Relaxed structures from a DFT study of the etch step (*O)2SiF2 + PF5(g) → (*O)SiF3 + *OPF4 (PF5 breaking the Si-O back bond; once the site has reacted with 1 HF) on amorphous SiO2 with 4.1 OH per nm²

They can include metastable forms, forms that only their symmetry keeps from distorting, and reference structures, such as a clean host or a free molecule. Many lattices were held, and may come from another functional. Learned potentials proposed many of the starting structures, and made any amorphous part.

A slab (7 F, 12 H, 59 O, 1 P and 29 Si atoms), relaxed in r2SCAN+rVV10 with the first 34 atoms held:
108
Lattice="12.0481 0 0 -0.1842 12.0409 0 0 0 27.5" pbc="T T F"
H 6.495 8.504 6
H 1.397 2.37 6.221
H 5.891 4.253 6.189
H 11.44 11.547 6.236
O 0.269 11.59 6.618
O 0.771 2.226 6.933
O 8.161 3.645 7.092
H 10.634 4.226 7.212
Si 6.606 3.958 7.436
Si 6.571 8.685 7.449
Si 0.771 0.764 7.654
O 7.192 10.182 7.744
H 2.94 4.14 7.884
Si 9.444 3.98 8.027
O 5.941 2.668 8.148
O 7.549 7.546 8.092
O 5.076 8.57 8.086
O 2.237 0.405 8.21
O 6.488 5.182 8.481
O 9.145 0.083 8.704
O 11.695 0.874 8.784
O 9.067 5.368 8.81
O 3.884 10.753 8.875
O 9.703 2.679 8.951
Si 7.654 6.183 8.968
Si 7.948 10.878 9
Si 3.326 0.06 9.346
Si 10.2 1.178 9.301
Si 4.285 9.267 9.312
O 8.806 9.659 9.647
O 2.968 8.441 9.835
O 6.863 11.426 10.101
O 5.329 9.28 10.562
O 2.308 11.819 10.685
Si 2.958 4.267 9.348
O 2.966 5.865 9.484
Si 5.348 2.516 9.646
O 4.477 1.152 9.659
O 4.329 3.711 10.002
O 1.734 3.557 10.176
O 7.342 6.467 10.527
Si 2.868 7.016 10.584
O 6.599 2.639 10.657
O 10.266 1.038 10.907
Si 9.263 9.528 11.2
O 1.456 6.785 11.346
O 10.815 9.883 11.406
O 4.178 7.023 11.555
Si 1.295 3.239 11.715
Si 7.154 11.554 11.713
O 11.727 3.077 11.765
O 8.998 8.047 11.757
O 9.053 3.154 11.884
Si 4.985 8.4 11.911
Si 10.381 2.217 12.017
Si 7.524 2.568 11.984
Si 7.68 7.132 11.952
O 8.386 10.576 12.058
Si 2.055 0.255 12.156
O 7.757 0.984 12.194
O 2.015 1.879 12.254
O 0.367 11.749 12.32
O 6.432 8.021 12.51
O 1.706 4.511 12.656
Si 11.638 10.388 12.693
Si 1.228 6.063 12.785
O 5.96 11.184 12.757
O 3.995 9.222 12.878
O 8 6.047 13.092
O 0.562 9.182 13.125
O 6.753 3.263 13.212
O 11.748 6.12 13.341
O 2.791 11.577 13.281
O 10.436 1.53 13.485
H 7.287 3.788 13.833
O 2.057 7.026 13.816
O 10.664 10.894 13.909
Si 3.419 10.251 13.983
F 4.215 2.151 14.282
Si 1.291 8.376 14.345
Si 6.052 11.273 14.394
Si 10.867 0.361 14.497
Si 8.256 6.27 14.684
O 6.376 0.778 14.906
Si 11.29 6.518 14.875
O 9.732 6.91 14.864
O 2.362 9.439 14.922
O 4.635 10.718 14.934
O 7.245 10.354 14.982
O 0.25 0.602 15.2
O 8.209 4.749 15.279
O 0.129 7.819 15.335
H 7.162 8.144 15.304
H 8.053 10.781 15.292
Si 5.273 1.838 15.392
O 7.156 7.183 15.422
H 0.46 1.468 15.559
O 9.647 0.282 15.652
F 5.941 3.177 15.877
O 11.594 5.298 15.895
H 7.614 4.548 16.009
H 10.912 4.629 16.018
F 10.383 2.316 16.432
F 4.491 1.284 16.636
P 9.364 1.141 16.923
F 8.251 2.215 16.973
F 8.33 0.065 17.459
F 10.23 0.963 18.184
